Relaxed structures from a DFT study of an O vacancy holding one H in amorphous In-Ga-Zn oxide (In:Ga:Zn = 3:1:1)

They can include metastable forms and reference structures, such as a clean host or a free molecule. Learned potentials proposed many of the starting structures, and made any amorphous part.

A periodic cell (Ga14HIn42O97Zn14, charge +1), relaxed in HSE06:
168
Lattice="13.0672 0 0 0 13.0672 0 0 0 13.0672" pbc="T T T"
O 4.208 11.131 0.016
O 3.604 5.358 0.099
Ga 5.456 1.996 0.206
Ga 0.042 8.609 0.285
O 6.568 9.403 0.395
Ga 12.541 3.77 0.463
O 0.312 10.371 0.452
O 6.931 2.903 0.813
O 1.214 3.037 0.82
O 6.619 6.488 0.898
O 11.93 1.952 1.003
In 2.486 7.105 0.992
O 9.267 1.127 1.218
In 7.951 8.118 1.274
In 4.685 9.515 1.276
O 2.46 0.224 1.439
Zn 4.228 12.426 1.392
O 5.549 0.714 1.492
O 9.215 4.273 1.501
In 9.694 11.234 1.515
In 2.853 4.01 1.603
In 7.241 4.751 1.689
In 0.346 12.201 1.656
O 11.937 4.883 1.849
O 0.533 7.858 1.863
O 11.304 12.365 2.127
In 7.463 0.892 2.162
Ga 10.845 1.1 2.217
O 9.493 9.292 2.194
O 7.907 11.83 2.446
O 2.125 5.719 2.504
O 3.16 8.56 2.482
Ga 10.182 5.191 2.762
O 8.66 6.705 2.828
O 4.894 11.089 2.789
O 6.621 8.774 3.015
Zn 1.207 9.279 3.022
O 3.607 2.883 3.138
In 0.113 6.157 3.087
Ga 6.707 10.611 3.147
In 2.454 1.196 3.316
O 0.93 11.078 3.291
O 0.453 0.726 3.35
O 6.507 4.784 3.563
O 10.834 1.849 3.861
O 11.188 6.529 3.856
In 9.802 8.158 3.953
O 7.547 1.561 4.069
In 6.845 6.852 4.186
In 12.757 2.41 4.424
O 9.611 4.419 4.398
O 0.113 4.553 4.535
O 0.962 7.846 4.5
In 3.175 7.867 4.481
Zn 0.278 12.201 4.674
O 3.587 0.323 4.781
Zn 4.409 2.991 4.84
In 7.681 3.604 4.89
O 6.503 11.192 4.932
In 4.325 11.46 4.896
O 4.866 6.907 4.966
O 11.134 9.4 4.965
Zn 7.296 13.047 5.126
O 3.252 9.752 5.324
O 1.572 2.255 5.405
O 8.118 8.085 5.475
O 11.764 12.784 5.602
In 11.172 5.109 5.656
H 1.422 6.972 5.817
Zn 12.694 8.632 5.772
O 9.093 12.692 5.841
In 10.237 1.385 5.901
In 10.476 11.113 5.883
O 5.917 2.92 5.965
O 7.071 5.529 6.023
In 1.481 4.387 6.093
O 11.657 3.023 6.185
O 3.535 4.154 6.184
Zn 7.212 9.708 6.181
O 2.064 6.512 6.404
O 1.155 12.011 6.462
In 5.051 5.584 6.564
In 2.436 0.692 6.673
O 8.44 2.55 6.706
O 6.655 0.122 7.026
O 3.721 11.952 7.043
In 2.379 10.347 7.129
O 8.821 10.349 7.154
Ga 6.659 1.954 7.326
O 9.764 5.642 7.294
O 0.71 9.082 7.34
In 7.942 6.783 7.41
O 5.889 10.057 7.529
Zn 8.361 12.23 7.647
O 11.367 11.002 7.746
In 12.522 12.696 7.687
Zn 8.987 4.012 7.85
O 10.975 1.078 7.938
Zn 5.434 11.907 7.907
O 3.665 1.822 8.006
Zn 12.298 2.589 7.992
O 0.781 1.23 8.116
O 5.717 7.204 8.064
Zn 1.737 7.432 8.137
O 11.16 8.318 8.136
Ga 3.361 3.646 8.196
O 1.573 4.1 8.178
In 11.685 6.246 8.293
O 4.77 4.758 8.451
O 3.173 8.782 8.488
Ga 9.626 9.31 8.471
Ga 5.052 8.858 8.592
In 12.511 9.756 8.907
O 8.453 7.993 8.988
O 6.368 2.111 9.141
O 7.46 5.295 9.151
O 12.037 3.987 9.325
O 0.449 6.717 9.383
O 8.598 12.812 9.406
Zn 9.851 1.267 9.521
O 9.437 3.166 9.479
Ga 5.604 5.999 9.608
O 0.322 11.799 9.566
O 5.219 12.499 9.733
Zn 1.205 0.511 9.871
In 4.306 1.408 9.925
O 9.921 10.175 10.073
In 0.868 3.85 10.216
O 3.038 3.365 10.331
O 10.756 6.119 10.325
In 7.388 3.513 10.42
O 5.101 9.557 10.372
Ga 10.546 4.22 10.591
O 3.97 6.525 10.581
In 7.016 0.229 10.707
In 8.581 6.59 10.686
O 10.651 0.161 10.942
O 6.561 7.246 10.889
O 12.519 9.356 10.915
O 2.361 10.26 10.899
O 2.81 0.274 11.007
In 3.074 8.351 10.985
Ga 9.478 11.763 10.955
O 0.563 1.942 11.116
In 4.034 11.446 11.095
O 5.659 4.577 11.281
In 12.723 6.694 11.305
In 6.964 9.425 11.441
O 7.663 11.425 11.447
O 8.148 1.84 11.481
O 5.452 1.233 11.642
O 8.796 4.672 11.6
In 0.573 11.075 11.553
Ga 3.9 4.195 11.709
In 10.544 9.152 11.816
O 0.213 4.815 11.997
In 11.895 1.176 12.127
O 11.053 3.223 12.102
O 8.712 8.21 12.148
O 1.364 7.682 12.299
In 5.321 6.562 12.412
O 10.192 11.018 12.621
In 1.983 1.374 12.741
O 0.375 12.884 12.705
O 11.624 7.692 12.812
O 3.995 8.106 12.947
O 3.779 2.764 13.046
In 9.096 2.883 13.015

A periodic cell (Ga14HIn42O97Zn14, charge +1), relaxed in r2SCAN:
168
Lattice="13.0672 0 0 0 13.0672 0 0 0 13.0672" pbc="T T T"
O 3.673 5.356 0.105
O 4.178 11.107 0.053
Ga 5.401 1.945 0.21
Ga 13.063 8.675 0.405
O 6.521 9.373 0.436
O 0.201 10.447 0.445
Ga 12.535 3.813 0.489
O 6.896 2.846 0.782
O 1.174 2.995 0.757
O 6.618 6.487 0.922
O 11.885 1.998 1.016
In 2.444 7.117 1.021
O 9.279 1.092 1.225
In 7.967 8.121 1.287
In 4.629 9.474 1.345
O 2.451 0.247 1.422
O 9.123 4.28 1.439
Zn 4.185 12.401 1.424
O 5.508 0.688 1.526
In 2.836 3.969 1.523
In 9.736 11.248 1.504
In 7.131 4.691 1.686
In 0.374 12.24 1.674
O 11.845 4.93 1.861
O 0.51 7.963 1.966
In 7.452 0.847 2.148
O 1.736 5.562 2.131
O 9.569 9.278 2.156
O 11.321 12.389 2.176
Ga 10.856 1.128 2.258
O 7.919 11.802 2.432
O 3.174 8.432 2.583
Ga 10.086 5.226 2.672
O 8.68 6.691 2.811
O 4.896 11.053 2.798
O 3.692 2.886 3.04
O 6.758 8.77 3.055
In 0.036 6.233 3.15
Zn 1.33 9.275 3.191
Ga 6.724 10.599 3.158
In 2.475 1.228 3.322
O 1.009 11.097 3.301
O 0.456 0.73 3.36
O 6.391 4.752 3.575
O 10.882 1.922 3.891
O 11.107 6.494 3.964
In 9.79 8.184 3.967
O 7.663 1.502 4.058
In 6.857 6.819 4.206
O 9.447 4.365 4.263
H 2.584 5.733 4.33
In 12.826 2.401 4.524
O 0.829 7.818 4.566
O 3.564 0.234 4.745
Zn 4.49 3.087 4.73
O 0 4.666 4.712
In 3.035 7.623 4.728
Zn 0.305 12.193 4.675
In 7.598 3.553 4.896
O 11.156 9.42 4.946
O 6.492 11.166 4.948
In 4.266 11.352 4.878
O 5.031 7.186 5.083
Zn 7.248 13.035 5.13
O 1.694 2.319 5.294
O 3.116 9.681 5.308
In 11.022 4.902 5.459
O 8.164 8.04 5.516
O 11.775 12.809 5.585
Zn 12.729 8.715 5.794
In 10.47 11.133 5.828
O 9.073 12.685 5.838
In 10.198 1.386 5.899
O 5.932 2.666 5.86
In 1.779 4.745 5.871
O 7.041 5.469 6.069
O 11.614 3.02 6.225
O 3.709 4.079 6.19
Zn 7.191 9.665 6.162
O 1.15 12.007 6.479
In 2.467 0.702 6.622
In 4.882 5.829 6.647
O 8.452 2.591 6.74
O 2.69 6.588 6.691
O 3.739 11.927 7.028
O 6.686 0.082 7.055
O 8.818 10.317 7.116
O 10.082 5.594 7.212
In 2.388 10.336 7.163
Ga 6.671 1.92 7.332
In 7.917 6.769 7.396
O 0.747 9.042 7.378
O 5.92 10.043 7.558
Zn 8.36 12.175 7.647
O 11.352 10.956 7.714
In 12.506 12.693 7.675
O 10.983 1.09 7.942
Zn 8.98 4.075 7.877
Zn 5.439 11.892 7.9
O 3.665 1.813 7.993
Zn 12.324 2.613 8.003
O 1.576 4.16 8.032
O 11.228 8.275 8.015
O 0.774 1.262 8.057
Ga 3.369 3.652 8.108
O 5.75 7.232 8.168
Zn 1.823 7.391 8.158
Ga 9.686 9.308 8.408
O 4.818 4.733 8.463
In 11.578 6.277 8.556
O 3.184 8.848 8.631
Ga 5.063 8.893 8.656
O 8.595 7.916 8.945
In 12.55 9.758 8.895
O 6.376 2.082 9.147
O 7.638 5.26 9.057
O 12.004 4.135 9.244
O 0.437 6.692 9.373
O 8.627 12.786 9.394
Zn 9.86 1.265 9.521
O 9.488 3.166 9.476
O 0.292 11.81 9.548
Ga 5.527 5.983 9.651
O 5.207 12.488 9.719
Zn 1.187 0.546 9.818
In 4.297 1.424 9.916
O 9.935 10.147 10.04
In 0.886 3.937 10.123
O 3.023 3.398 10.287
In 7.401 3.498 10.39
O 5.106 9.58 10.438
O 10.728 6.164 10.488
Ga 10.52 4.234 10.635
O 3.903 6.506 10.618
In 7.014 0.21 10.677
In 8.544 6.588 10.709
O 10.688 0.152 10.916
O 6.534 7.219 10.864
O 12.514 9.288 10.886
O 2.321 10.315 10.934
Ga 9.506 11.757 10.932
O 2.778 0.29 10.966
O 0.519 1.994 11.009
In 3.047 8.399 10.993
In 4.016 11.483 11.129
O 5.674 4.593 11.209
O 8.175 1.811 11.445
In 12.777 6.761 11.389
In 6.95 9.467 11.494
O 7.695 11.437 11.476
O 8.764 4.656 11.6
In 0.508 11.101 11.55
O 5.433 1.165 11.652
Ga 3.893 4.25 11.655
In 10.539 9.132 11.814
O 0.213 4.835 11.969
In 11.894 1.22 12.121
O 11.051 3.252 12.111
O 8.679 8.225 12.151
In 5.31 6.606 12.445
O 1.336 7.774 12.351
O 10.233 11.025 12.593
In 1.966 1.383 12.682
O 0.365 12.931 12.689
O 11.609 7.719 12.893
O 3.76 2.759 12.964
In 9.079 2.84 13.018
O 3.954 8.123 12.955

A periodic cell (Ga14HIn42O97Zn14, charge +1), relaxed in HSE06:
168
Lattice="13.0672 0 0 0 13.0672 0 0 0 13.0672" pbc="T T T"
O 4.201 11.11 0.042
O 3.667 5.336 0.092
Ga 5.433 1.952 0.199
Ga 13.06 8.672 0.376
O 0.198 10.441 0.432
Ga 12.533 3.806 0.481
O 6.519 9.369 0.463
O 1.185 3.004 0.728
O 6.888 2.888 0.788
O 6.618 6.485 0.903
O 11.907 1.992 1.011
In 2.434 7.112 1.013
O 9.277 1.159 1.244
In 7.955 8.11 1.305
In 4.615 9.48 1.331
O 2.465 0.242 1.425
O 9.128 4.327 1.407
Zn 4.208 12.405 1.418
O 5.565 0.664 1.475
In 2.831 3.962 1.526
In 9.752 11.205 1.53
In 7.146 4.715 1.693
In 0.361 12.229 1.667
O 11.857 4.922 1.86
O 0.499 7.938 1.931
O 1.759 5.564 2.137
O 11.308 12.397 2.142
In 7.474 0.828 2.154
Ga 10.862 1.138 2.249
O 9.567 9.25 2.174
O 7.939 11.787 2.436
O 3.164 8.439 2.562
Ga 10.093 5.227 2.668
O 8.678 6.689 2.827
O 4.908 11.037 2.79
O 3.664 2.881 3.049
In 0.045 6.22 3.14
O 6.782 8.762 3.077
Zn 1.324 9.263 3.144
Ga 6.73 10.588 3.152
O 0.464 0.722 3.344
In 2.477 1.208 3.325
O 0.957 11.076 3.281
O 6.429 4.763 3.577
O 10.914 1.894 3.899
O 11.115 6.48 3.956
In 9.785 8.163 3.983
O 7.636 1.493 4.052
O 9.462 4.344 4.248
In 6.859 6.819 4.229
H 2.568 5.755 4.34
In 12.848 2.383 4.532
O 0.834 7.822 4.535
O 3.565 0.205 4.729
Zn 4.475 3.089 4.742
O 0.018 4.657 4.718
In 3.033 7.635 4.718
Zn 0.312 12.195 4.667
In 7.607 3.547 4.886
O 6.493 11.16 4.94
In 4.283 11.345 4.872
O 11.128 9.411 4.97
O 5.013 7.16 5.066
Zn 7.272 13.023 5.141
O 1.704 2.264 5.285
O 3.137 9.684 5.304
In 11.035 4.874 5.439
O 8.162 8.031 5.533
O 11.78 12.782 5.595
Zn 12.745 8.728 5.759
In 10.228 1.367 5.904
O 5.939 2.689 5.859
In 1.772 4.797 5.891
In 10.479 11.121 5.87
O 9.095 12.681 5.852
O 7.022 5.481 6.07
O 11.633 3.001 6.21
O 3.686 4.095 6.189
Zn 7.201 9.671 6.177
O 1.165 12.011 6.47
In 2.477 0.691 6.615
In 4.868 5.837 6.646
O 8.472 2.594 6.718
O 2.677 6.614 6.694
O 3.745 11.926 7.016
O 6.699 0.091 7.06
In 2.394 10.342 7.142
O 8.827 10.321 7.138
O 10.146 5.572 7.192
Ga 6.695 1.931 7.318
In 7.886 6.747 7.413
O 0.737 9.072 7.363
O 5.934 10.052 7.579
O 11.365 10.98 7.741
Zn 8.37 12.183 7.663
In 12.531 12.692 7.673
O 11.007 1.083 7.942
Zn 9.027 4.061 7.88
Zn 5.437 11.904 7.901
O 3.647 1.819 7.997
Zn 12.341 2.616 7.997
O 1.568 4.168 8.037
O 0.788 1.251 8.057
Ga 3.352 3.655 8.101
O 11.204 8.288 8.064
O 5.725 7.237 8.176
Zn 1.823 7.432 8.168
Ga 9.658 9.296 8.436
O 4.781 4.761 8.46
In 11.564 6.287 8.567
O 3.183 8.897 8.621
Ga 5.061 8.91 8.669
O 8.575 7.895 8.939
In 12.544 9.755 8.889
O 7.703 5.233 9.022
O 6.378 2.105 9.123
O 12.021 4.129 9.258
O 0.401 6.749 9.364
O 8.619 12.793 9.415
Zn 9.886 1.242 9.523
O 9.509 3.142 9.486
O 0.31 11.814 9.551
Ga 5.438 6.015 9.664
O 5.205 12.501 9.728
Zn 1.192 0.541 9.826
In 4.299 1.426 9.901
In 0.882 3.905 10.139
O 9.876 10.146 10.06
O 3.009 3.395 10.301
In 7.398 3.511 10.366
O 10.718 6.15 10.484
O 5.12 9.588 10.454
Ga 10.521 4.226 10.636
O 3.865 6.569 10.61
In 7.013 0.234 10.681
In 8.521 6.579 10.7
O 6.512 7.186 10.861
O 12.49 9.344 10.881
O 10.662 0.149 10.967
O 2.793 0.305 10.977
O 0.512 1.978 11.022
In 3.052 8.432 11.024
O 2.333 10.332 10.966
Ga 9.479 11.756 10.962
In 4.02 11.498 11.131
O 5.643 4.599 11.181
In 12.779 6.743 11.378
O 8.139 1.843 11.457
In 6.944 9.485 11.53
In 0.507 11.104 11.544
O 7.663 11.459 11.485
O 5.439 1.217 11.622
O 8.751 4.656 11.579
Ga 3.899 4.187 11.685
In 10.519 9.127 11.801
O 0.206 4.83 11.956
In 11.894 1.219 12.131
O 11.041 3.249 12.121
O 8.655 8.223 12.137
O 1.332 7.771 12.338
In 5.296 6.586 12.443
O 10.18 10.989 12.615
In 1.965 1.368 12.695
O 0.367 12.925 12.695
O 11.613 7.724 12.846
O 3.771 2.738 12.992
In 9.056 2.869 13.011
O 3.954 8.105 12.969
